Relaxed crystal structures

HgGa4As4S (I-4), relaxed in r2SCAN:
{"group": "I-4", "cell": {"a": 9.036, "c": 5.721}, "sites": [["Hg", "2a", 0, 0, 0], ["Ga", "8g", 0.1994, 0.4005, -0.0033], ["As", "8g", 0.2102, 0.894, 0.2647], ["S", "2c", 0, 0.5, 0.25]]}

CdGa4As4S (I-4), relaxed in r2SCAN:
{"group": "I-4", "cell": {"a": 9.034, "c": 5.718}, "sites": [["Cd", "2a", 0, 0, 0], ["Ga", "8g", 0.1993, 0.4004, -0.0036], ["As", "8g", 0.21, 0.8943, 0.2647], ["S", "2c", 0, 0.5, 0.25]]}
